Relaxed point defects in Mo3Zn2O8 (P63mc)

Each is one defect in a periodic cell, named by the atoms that it adds and removes. Nearby atoms may have rearranged, and its site needn't be the most stable one. Unless it was free, the lattice is the bulk crystal's, which may come from another functional.

Mo in place of one Zn atom (Mo19O48Zn11, charge +1, atomic moments summing to 2.8 μB), loosely relaxed in r2SCAN:
78
Lattice="0 0 9.9282 8.6425 4.9897 0 0 9.9795 0" pbc="T T T"
Zn 2.883 1.664 0.147
Zn 0.002 6.656 0.146
Zn 5.762 6.654 0.146
O 1.445 0.837 1.319
O 2.88 3.322 1.319
O 1.436 5.825 1.32
O 4.321 5.823 1.305
O 7.198 5.825 1.32
O 0 8.317 1.307
O 5.762 8.312 1.32
O 4.321 10.813 1.308
O 7.209 10.815 1.319
O 0 3.327 1.44
O 5.762 3.327 1.429
O 2.881 8.318 1.429
Mo 0 1.429 2.455
Mo 1.643 4.276 2.455
Mo 4.147 4.272 2.473
Mo 2.891 6.448 2.474
Mo 1.256 9.245 2.474
Mo 4.493 9.26 2.476
Mo 6.999 9.267 2.454
Mo 5.753 11.437 2.474
Mo 7.386 14.232 2.476
O 4.425 2.555 3.613
O 5.761 4.873 3.612
O 1.543 7.546 3.613
O 4.219 7.544 3.611
O 2.88 9.862 3.613
O 7.1 12.534 3.611
O 1.336 2.557 3.659
O 0.001 4.869 3.659
O 7.307 7.546 3.659
O 2.887 4.995 3.885
O 0 9.974 3.886
O 5.755 9.984 3.884
Zn 5.715 6.627 4.464
Zn 0 6.708 4.463
Zn 2.928 11.617 4.463
Zn 5.761 3.327 5.136
Zn 2.879 8.316 5.136
Mo 8.641 8.317 5.104
O 0 1.696 6.297
O 1.413 4.143 6.295
O 4.316 4.161 6.275
O 7.205 4.163 6.273
O 2.88 6.648 6.274
O 4.325 9.149 6.273
O 7.229 9.133 6.297
O 1.436 9.153 6.275
O 5.763 11.638 6.275
O 2.88 1.664 6.397
O 5.762 6.654 6.397
O 8.641 11.643 6.396
Mo 4.138 5.716 7.44
Mo 0 8.531 7.438
Mo 4.506 10.704 7.437
Mo 2.891 3.532 7.454
Mo 1.621 5.729 7.453
Mo 7.374 5.711 7.454
Mo 5.751 8.522 7.454
Mo 1.268 10.701 7.458
Mo 7.02 10.719 7.457
O 1.543 2.437 8.591
O 4.22 2.443 8.583
O 0.001 5.109 8.592
O 5.768 5.106 8.585
O 1.344 7.424 8.584
O 4.424 7.433 8.584
O 7.099 7.426 8.592
O 2.876 10.094 8.582
O 7.298 12.414 8.583
O 2.884 4.993 8.857
O 5.756 9.982 8.859
O 8.641 14.965 8.86
Zn 0 3.327 9.415
Zn 5.762 3.328 9.415
Zn 2.881 8.317 9.415
